Relaxed structures: amorphous Zn41Sn40Zr19 oxide

A learned potential made each cell by melting and quenching, and DFT then relaxed it at 0 K.

A cell of the glass, with its volume free (O62Sn16Zn16Zr7), relaxed in r2SCAN+rVV10:
101
Lattice="10.8288 0 0 0 10.8288 0 0 0 10.8288" pbc="T T T"
O 0.278 6.402 0.041
O 5.676 7.211 0.144
Zn 9.3 9.831 0.074
O 5.786 0.945 0.262
Zr 9.435 5.224 0.263
O 2.927 4.952 0.583
Zn 4.22 3.175 0.679
O 0.383 4.009 0.721
Zn 7.479 2.047 0.87
O 2.558 10.341 0.915
O 0.048 0.984 0.998
O 7.9 6.236 1.237
Zn 4.339 0.183 1.27
O 8.815 3.587 1.509
O 6.027 3.36 1.627
Zn 0.664 9.664 1.55
Zn 3.141 8.474 1.731
O 7.97 9.409 1.669
Zr 6.617 7.882 1.785
Zr 1.428 5.842 1.861
O 4.03 1.896 2.199
Zr 0.023 2.699 2.228
O 1.192 7.912 2.166
Sn 7.158 4.726 2.344
O 4.912 9.268 2.349
O 10.209 5.677 2.359
O 7.561 1.26 2.675
O 5.804 6.221 2.797
O 1.686 4.015 2.966
O 10.294 9.878 3.049
O 3.009 6.633 3.079
Zn 5.863 2.04 3.209
O 1.38 1.394 3.313
Sn 8.337 10.425 3.408
O 7.998 7.591 3.725
Sn 3.009 2.61 3.751
O 2.546 9.724 4.019
O 10.23 3.1 4.077
Sn 9.355 6.092 4.115
Zn 1.637 7.864 4.121
O 4.627 3.932 4.161
O 7.979 4.575 4.162
Sn 4.418 5.991 4.318
Sn 4.507 9.872 4.408
O 4.573 1.138 4.531
Sn 0.612 10.764 4.477
O 6.741 9.809 4.579
O 9.412 0.596 4.842
O 0.418 6.283 4.785
O 4.826 7.998 4.961
Zn 0.817 4.312 5.09
O 6.95 2.198 5.29
Sn 6.872 7.789 5.438
O 2.216 3.005 5.526
O 0.617 8.962 5.525
Zr 8.998 2.504 5.596
Zn 6.442 4.148 5.597
O 5.991 5.968 5.633
O 3.058 5.828 5.829
O 8.81 6.679 6.053
O 0.958 0.618 6.294
Zn 10.626 7.54 6.349
Sn 5.517 1.287 6.381
O 10.108 4.18 6.394
O 4.561 10.38 6.528
Zn 3.36 4.128 6.656
O 5.055 3.201 6.982
Zn 1.406 9.865 7.182
O 7.596 4.19 7.322
O 7.1 8.407 7.251
O 9.078 1.654 7.374
Zn 1.709 1.862 7.417
Zn 3.31 6.851 7.37
Sn 9.242 5.429 7.728
O 2.334 8.426 8.014
O 2.422 3.411 8.129
O 10.658 6.954 8.125
O 6.309 1.37 8.27
Zn 3.828 9.809 8.334
O 4.938 6.686 8.44
O 2.399 0.239 8.641
Sn 6.265 3.483 8.656
O 2.331 5.875 8.983
Zr 6.707 7.628 9.002
Sn 9.366 2.28 9.169
O 10.162 4.276 9.229
O 0.474 1.97 9.251
O 8.189 6.16 9.327
O 5.353 9.393 9.282
Sn 1.187 7.618 9.562
Sn 6.701 10.77 9.679
Zr 1.594 3.995 9.802
O 4.97 4.255 9.918
O 7.808 9.071 9.93
O 7.765 3.266 9.972
Sn 4.074 6.146 10.202
O 8.527 0.762 10.264
O 0.319 9.424 10.304
Sn 1.558 0.679 10.433
O 2.569 2.412 10.721
O 2.865 7.668 10.799

A cell of the glass, with its volume free (O62Sn15Zn16Zr8), relaxed in r2SCAN+rVV10:
101
Lattice="10.8786 0 0 0 10.8786 0 0 0 10.8786" pbc="T T T"
O 5.779 3.879 0.077
O 4.873 6.909 0.123
O 8.659 3.54 0.304
O 7.654 6.629 0.421
O 3.19 4.921 0.568
O 3.528 9.512 0.59
O 2.391 2.33 0.815
Zn 7.22 2.344 0.753
O 1.672 7.573 0.866
O 6.658 9.37 0.917
Zr 5.067 10.692 0.858
O 0.811 10.756 1.025
Sn 6.222 5.49 1.142
O 10.263 6.021 1.258
Zn 1.714 4.225 1.475
Sn 3.441 6.853 1.583
O 9.587 8.577 1.595
O 6.186 1.329 1.935
Sn 9.258 4.47 1.946
Zn 2.293 0.827 2.029
O 0.117 3.49 2.009
Sn 10.113 10.357 2.311
O 9.556 1.343 2.411
Zn 7.704 8.654 2.399
O 7.345 4.414 2.538
Zr 0.324 7.37 2.484
O 4.966 5.803 2.649
O 4.065 0.188 2.655
O 2.058 5.94 2.863
O 4.034 8.085 3.103
O 0.519 9.242 3.434
O 7.359 7.167 3.525
O 8.443 10.083 3.587
Sn 5.346 1.491 3.745
Sn 10.73 2.327 3.677
O 1.513 1.171 3.773
Zn 3.398 4.865 3.817
O 4.019 3.052 3.851
O 9.428 3.935 4.109
O 10.512 6.581 4.125
Zn 3.695 9.789 4.173
Zr 5.525 7.241 4.361
O 1.203 3.63 4.573
Zn 7.515 3.712 4.593
O 7.103 1.746 4.706
O 5.516 9.249 4.849
Zn 8.658 7.484 5.003
O 4.165 0.814 5.224
Sn 2.663 2.155 5.217
O 4.159 5.887 5.295
Zn 0.478 9.228 5.333
Sn 8.337 0.059 5.407
O 9.945 1.37 5.371
Sn 10.793 5.029 5.392
O 2.521 9.126 5.572
O 9.339 9.081 5.917
O 6.567 4.577 6.027
Zn 2.75 7.185 6.027
O 9.214 5.921 6.185
O 6.826 7.464 6.197
O 1.303 5.991 6.525
O 1.725 0.973 6.638
O 3.019 3.63 6.555
Sn 5.782 9.173 6.889
O 7.079 10.663 6.915
O 0.055 3.614 7.012
Zr 4.779 4.584 7.007
O 4.298 7.808 7.062
Sn 10.84 1.621 7.29
O 0.697 9.21 7.254
Zr 7.698 5.915 7.46
Sn 2.535 10.001 7.529
O 9.505 0.206 7.61
O 4.444 10.558 7.689
Sn 1.641 4.574 7.996
Zr 9.785 9.051 8.144
O 5.039 3.045 8.386
O 8.277 4.264 8.428
O 5.829 5.808 8.384
O 3.378 5.489 8.467
Zn 5.393 1.064 8.618
O 8.508 7.436 8.626
Sn 4.396 7.21 9.014
O 2.806 8.46 9.035
O 5.931 8.638 9.004
O 2.219 3.008 9.108
O 1.692 0.018 9.199
Zn 6.788 3.476 9.227
Zn 8.706 0.828 9.339
O 10.396 1.975 9.29
O 0.343 5.078 9.45
Zn 9.756 3.836 9.583
O 7.04 1.546 9.74
O 0.069 8.405 9.721
O 8.684 9.821 9.77
Sn 7.474 8.32 10.248
Zn 1.204 1.629 10.257
O 4.479 1.225 10.439
Zr 3.789 3.203 10.35
Zn 10.86 6.656 10.36
Zr 1.72 9.373 10.563

A cell of the glass, with its volume free (O62Sn16Zn16Zr7), relaxed in r2SCAN+rVV10:
101
Lattice="10.756 0 0 0 10.756 0 0 0 10.756" pbc="T T T"
O 0.399 7.114 0.006
O 8.306 0.73 0.102
O 9.876 4.612 0.075
O 5.486 6.19 0.705
O 6.469 8.952 0.661
Sn 1.031 5.343 0.775
O 7.258 3.639 0.875
O 8.339 6.596 0.944
Zn 1.818 8.279 0.888
O 3.193 9.685 0.919
O 10.298 1.915 1.121
O 2.79 6.407 1.118
Sn 3.46 2.568 1.251
O 1.805 3.728 1.593
O 5.153 1.482 1.7
O 9.284 9.152 1.729
Zr 5.004 10.289 1.661
Zr 9.078 0.34 1.936
Sn 6.808 7.38 1.94
Zn 9.059 5.125 1.957
O 4.601 3.845 2.388
Sn 4.249 5.82 2.441
O 0.001 5.977 2.524
O 2.408 1.457 2.591
Zn 0.68 2.44 2.697
O 4.865 7.788 2.725
O 1.336 8.421 2.831
Zr 6.601 3.169 2.863
O 8.819 3.584 2.942
O 7.649 1.315 2.963
Sn 10.08 7.833 2.967
O 6.316 5.567 3.132
Zn 1.782 10.328 3.222
O 10.589 0.343 3.278
O 6.312 9.871 3.283
O 8.135 7.352 3.473
O 3.781 10.291 3.542
O 3.037 5.697 4.02
Zn 3.554 1.413 4.246
O 5.53 1.919 4.346
O 0.621 3.353 4.431
Zn 1.987 7.329 4.424
Sn 4.869 8.905 4.512
Sn 6.977 0.549 4.763
O 7.207 3.777 4.806
Sn 9.394 3.551 4.892
O 10.438 8.447 4.876
Zr 7.278 6.025 4.993
O 9.268 5.568 5.146
O 1.494 0.105 5.198
O 9.086 1.537 5.277
O 3.617 3.102 5.258
Sn 2.105 4.36 5.339
Sn 10.258 10.568 5.281
O 6.101 7.651 5.426
O 8.279 9.891 5.383
O 3.276 8.274 5.635
O 1.174 6.055 5.769
O 5.658 10.173 5.936
Sn 5.535 3.151 6.085
O 5.806 5.127 6.314
Zr 10.285 6.966 6.543
Zn 1.941 9.631 6.535
O 6.911 1.739 6.577
O 8.199 7.28 6.716
O 9.556 3.441 6.893
Sn 7.133 8.998 6.864
O 10.102 0.14 7.323
O 1.936 3.747 7.321
O 0.671 8.42 7.347
Zr 8.775 1.695 7.536
Zn 3.94 8.357 7.478
O 4.712 2.493 7.847
Zn 6.195 6.174 7.841
O 3.258 10.261 7.765
O 5.796 8.066 8.114
Zn 0.197 4.088 8.207
O 7.397 10.505 8.25
O 10.222 5.889 8.27
Zn 5.972 1.177 8.749
Zn 10.536 9.463 8.704
Sn 3.298 3.534 8.824
O 4.625 5.285 8.871
O 10.2 2.368 9.136
O 7.448 2.644 9.068
O 7.463 5.642 9.251
O 8.965 8.433 9.292
O 3.426 8.198 9.425
O 1.975 4.826 9.731
Zr 2.99 10.433 9.682
Zn 3.291 6.362 9.888
Sn 9.274 6.554 9.903
Zn 5.31 8.618 9.901
O 0.955 10.229 10.035
O 2.584 1.821 10.107
Zn 7.852 9.791 10.054
O 5.033 10.724 10.083
Zn 0.642 1.365 10.303
Sn 6.086 4.636 10.284
O 4.545 3.357 10.483
Sn 8.815 2.759 10.587

A cell of the glass, with its volume free (O62Sn15Zn16Zr8), relaxed in r2SCAN+rVV10:
101
Lattice="10.7794 0 0 0 10.7794 0 0 0 10.7794" pbc="T T T"
O 4.944 4.207 0.174
O 7.559 5.62 0.453
O 3.44 7.293 0.524
Zn 1.716 8.237 0.609
O 5.26 1.132 0.846
O 10.627 2.349 0.898
O 2.249 0.636 0.995
O 2.882 3.158 0.983
Sn 1.014 3.956 1.41
O 10.066 5.155 1.391
Zn 3.726 5.77 1.478
Zn 7.112 0.786 1.649
Zn 8.513 9.065 1.643
Sn 8.305 4.098 1.698
Zn 3.894 0.07 1.823
Sn 4.739 2.976 1.807
O 0.938 9.294 2.016
Zr 0.548 0.654 2.075
O 6.679 2.653 2.32
O 1.964 5.443 2.383
O 9.406 10.755 2.413
O 4.686 4.801 2.815
Zn 10.251 6.552 2.827
O 3.771 9.227 2.821
O 6.99 9.974 2.757
O 8.828 7.737 2.961
O 4.054 1.661 3.155
O 1.054 2.64 3.194
O 9.018 2.738 3.229
O 7.51 4.866 3.411
Zn 5.524 9.022 3.597
Zr 1.988 8.985 3.699
O 1.557 0.253 3.948
O 0.828 7.346 3.975
O 10.584 4.897 4.091
Zn 7.806 6.634 4.094
Sn 7.199 2.996 4.294
O 5.942 7.19 4.342
Zr 8.493 10.432 4.276
Sn 1.641 5.56 4.37
Zr 2.742 2.137 4.583
Sn 4.828 5.485 4.713
Sn 10.318 3.003 4.81
O 2.938 4.131 4.95
O 7.19 1.087 4.976
O 3.152 6.774 4.973
O 10.282 9.368 5.141
O 5.606 3.676 5.31
O 9.731 1.039 5.362
O 7.782 8.909 5.402
O 5.135 9.553 5.47
O 2.244 9.391 5.794
O 8.434 3.325 5.869
O 1.161 1.987 5.954
O 8.463 6.377 6.034
O 3.952 1.493 6.117
Zr 0.506 10.743 6.295
O 10.721 4.173 6.547
Zr 6.177 8.059 6.464
O 5.266 6.202 6.575
Zn 2.231 7.638 6.615
Zr 9.436 8.162 6.589
Sn 3.817 10.403 6.726
Zn 8.128 1.567 6.932
Zn 5.34 2.706 7.054
O 0.428 7.047 7.081
Sn 8.95 4.824 7.202
Zn 0.803 2.911 7.692
Zn 3.916 5.508 7.675
O 10.238 9.692 7.742
O 2.07 0.08 7.752
O 7.716 8.27 7.836
O 4.704 8.98 7.825
O 6.403 1.238 7.898
O 2.223 4.526 8.019
O 7.323 4.275 8.133
O 9.632 1.919 8.18
O 2.859 7.042 8.395
O 4.794 3.953 8.486
Sn 1.017 6.041 8.847
O 9.829 5.466 8.923
O 3.932 1.378 9.343
O 1.454 2.319 9.376
O 5.713 6.785 9.383
Sn 4.155 8.129 9.638
Zn 10.189 9.155 9.643
Sn 5.83 0.623 9.724
Zr 3.142 3.471 9.69
Sn 6.41 4.888 9.741
Zn 7.109 8.269 9.676
Sn 2.038 0.446 9.762
O 2.619 9.367 10.011
Sn 9.407 1.668 10.132
O 0.385 7.466 10.172
O 5.628 9.463 10.248
O 10.772 0.086 10.409
O 1.66 4.879 10.447
O 7.764 0.468 10.532
Zn 9.345 6.421 10.645
O 8.119 3.114 10.739
O 8.713 8.337 10.678

A cell of the glass, with its volume free (O62Sn16Zn16Zr7), relaxed in r2SCAN+rVV10:
101
Lattice="10.7114 0 0 0 10.7114 0 0 0 10.7114" pbc="T T T"
O 7.015 8.418 0.019
Zn 3.574 3.867 0.13
Sn 8.422 6.796 0.152
Sn 8.475 3.275 0.482
O 9.027 10.361 0.522
Zr 2.857 10.276 0.597
O 4.286 8.66 0.743
O 1.755 3.774 0.851
Sn 0.668 5.504 0.924
Zn 5.309 1.808 0.981
O 7.21 1.808 1.05
O 10.247 7.221 1.112
Zn 0.955 2.055 1.163
Zn 10.361 9.08 1.476
O 2.389 6.403 1.586
O 5.024 6.392 1.643
O 0.853 10.685 1.557
O 9.748 2.292 1.786
O 4.483 3.343 1.844
Sn 6.032 8.206 1.797
O 7.545 4.511 1.866
O 7.868 7.251 2.097
Sn 8.238 0.544 2.257
O 3.373 0.741 2.339
O 10.267 4.863 2.532
O 6.457 10.191 2.467
O 2.307 8.924 2.586
Sn 5.634 4.802 2.705
Zn 3.188 2.612 3.136
O 9.301 9.738 3.05
Sn 8.548 5.76 3.309
Sn 3.234 7.163 3.258
Zn 4.69 10.252 3.343
O 1.182 2.044 3.441
O 4.892 8.294 3.53
Zr 1.633 10.576 3.493
Sn 10.216 3.153 3.708
O 3.859 5.204 3.809
O 8.542 1.691 4.01
O 6.696 5.957 4.07
O 5.852 3.46 4.269
O 9.803 6.93 4.386
O 8.712 4.186 4.61
O 3.284 10.486 4.728
O 2.126 7.332 4.948
Zr 9.285 8.891 4.862
O 0.431 9.928 4.931
O 0.731 4.374 4.998
O 3.519 2.541 5.065
O 7.354 8.494 5.341
Sn 7.378 2.793 5.413
Sn 4.449 4.442 5.633
Zn 6.348 6.879 5.724
O 6.206 1.072 5.786
Sn 0.52 6.293 5.775
Zn 1.754 3.099 6.007
Sn 4.182 0.86 6.075
O 4.513 6.53 6.113
O 8.897 10.423 6.278
O 4.834 9.57 6.625
O 10.252 8.074 6.663
Zr 6.919 9.964 6.724
O 1.037 1.511 6.801
Sn 3.369 8.026 6.838
O 8.755 2.716 6.93
O 5.923 3.716 6.884
O 3.017 4.237 6.943
Zr 0.244 10.446 6.899
O 9.871 5.507 7.121
O 1.742 6.731 7.426
O 1.9 9.315 7.401
O 6.817 6.182 7.557
Zn 8.601 7.073 7.567
O 3.674 1.382 7.852
O 7.465 8.694 8.146
Zr 9.766 3.966 8.343
Zn 8.039 1.805 8.485
Zn 2.322 5.094 8.472
O 6.826 0.427 8.586
Zn 1.975 1.967 8.559
O 0.96 3.639 8.556
O 4.149 7.851 8.749
Sn 5.999 4.648 8.783
Zr 0.647 8.011 8.793
O 10.385 9.904 8.783
Zn 5.133 1.272 9.049
Zn 6.05 7.614 9.009
O 7.724 3.66 9.262
O 9.508 7.327 9.284
O 9.571 2.141 9.726
O 3.994 5.378 9.655
Zn 7.897 9.849 9.742
O 5.127 3.09 9.816
O 1.449 6.251 9.889
Zn 10.521 0.492 10.202
O 1.736 1.073 10.228
O 6.724 5.973 10.158
O 1.895 8.741 10.26
O 9.634 4.879 10.528
Sn 3.332 7.136 10.533
O 4.496 0.467 10.651

A cell of the glass, with its volume free (O62Sn16Zn16Zr7), relaxed in r2SCAN+rVV10:
101
Lattice="10.6752 0 0 0 10.6752 0 0 0 10.6752" pbc="T T T"
Sn 4.525 1.897 0.008
Sn 5.311 8.737 0.137
O 9.573 8.929 0.193
Zn 5.993 5.055 0.287
O 1.898 6.669 0.288
O 1.216 0.908 0.376
O 6.877 9.931 0.798
O 4.194 10.578 0.762
O 0.363 3.336 1.068
Sn 0.35 7.761 1.05
O 1.899 9.099 1.069
O 9.017 1.072 1.212
O 6.214 1.921 1.195
O 7.63 7.305 1.281
Sn 1.583 4.936 1.414
O 3.322 2.447 1.49
O 8.501 4.24 1.748
Zn 8.407 9.098 2.008
Zn 1.598 1.625 2.11
O 4.646 8.322 2.139
O 5.947 4.939 2.163
O 0.244 6.137 2.318
Sn 3.268 9.807 2.353
Zn 6.39 0.537 2.557
Sn 9.207 2.506 2.589
Zn 4.602 6.348 2.578
O 3.065 5.259 2.652
O 10.256 8.81 2.701
Zr 7.819 5.902 2.818
Zn 3.504 3.442 3.157
O 1.964 0.088 3.448
Zn 6.279 3.375 3.379
O 1.667 2.912 3.545
O 7.504 1.878 3.612
O 7.49 9.802 3.618
O 6.176 6.978 3.734
O 4.726 10.602 3.685
O 10.108 0.883 3.859
O 9.874 3.477 4.171
Zn 0.284 6.451 4.193
O 8.983 6.753 4.331
Sn 0.398 9.71 4.311
Zr 5.871 8.823 4.391
O 4.731 2.803 4.486
O 7.19 4.724 4.509
O 1.523 8.061 4.715
Zn 8.225 0.537 4.96
Zr 0.684 2.159 5.077
O 3.983 5.534 5.276
Sn 4.514 0.993 5.534
Zn 5.954 5.855 5.517
O 4.227 8.333 5.515
Zn 8.73 4.219 5.557
O 1.274 5.554 5.564
O 9.65 9.131 5.723
O 0.879 0.167 6.006
O 2.677 2.189 6.018
O 6.092 10.329 5.973
Zr 2.71 6.991 6.054
Sn 8.693 7.459 6.237
O 6.685 7.684 6.275
Sn 3.884 3.842 6.379
O 9.1 0.947 6.623
O 10.665 3.325 6.585
O 9.345 5.703 6.866
O 3.695 10.461 6.92
O 5.098 2.309 6.982
O 7.922 3.333 7.076
O 5.583 4.846 7.298
Sn 0.537 5.095 7.409
Zr 5.028 9.043 7.454
Zn 2.168 0.722 7.595
Zr 10.157 10.077 7.634
O 2.639 4.576 7.779
O 4.064 7.127 7.764
Sn 9.414 2.405 8.02
O 1.484 6.82 7.962
O 9.077 8.263 8.091
Zr 6.359 3.16 8.318
O 0.487 1.521 8.467
Zn 5.846 6.349 8.555
O 1.137 9.724 8.644
O 10.559 3.999 9.075
O 8.953 0.333 9.184
O 5.961 1.186 9.249
O 6.538 8.263 9.183
O 3.04 1.657 9.292
Sn 2.929 6.123 9.309
O 4.122 9.28 9.277
O 8.135 2.838 9.647
O 7.402 5.635 9.607
Sn 1.366 2.65 9.94
O 5.177 3.702 9.898
Sn 8.373 7.487 9.898
Zn 2.447 10.111 10.032
O 2.456 4.331 10.338
O 4.687 6.61 10.381
Sn 7.525 1.009 10.505
Zn 9.129 4.542 10.51
O 9.931 6.387 10.485
Zn 10.29 0.03 10.662
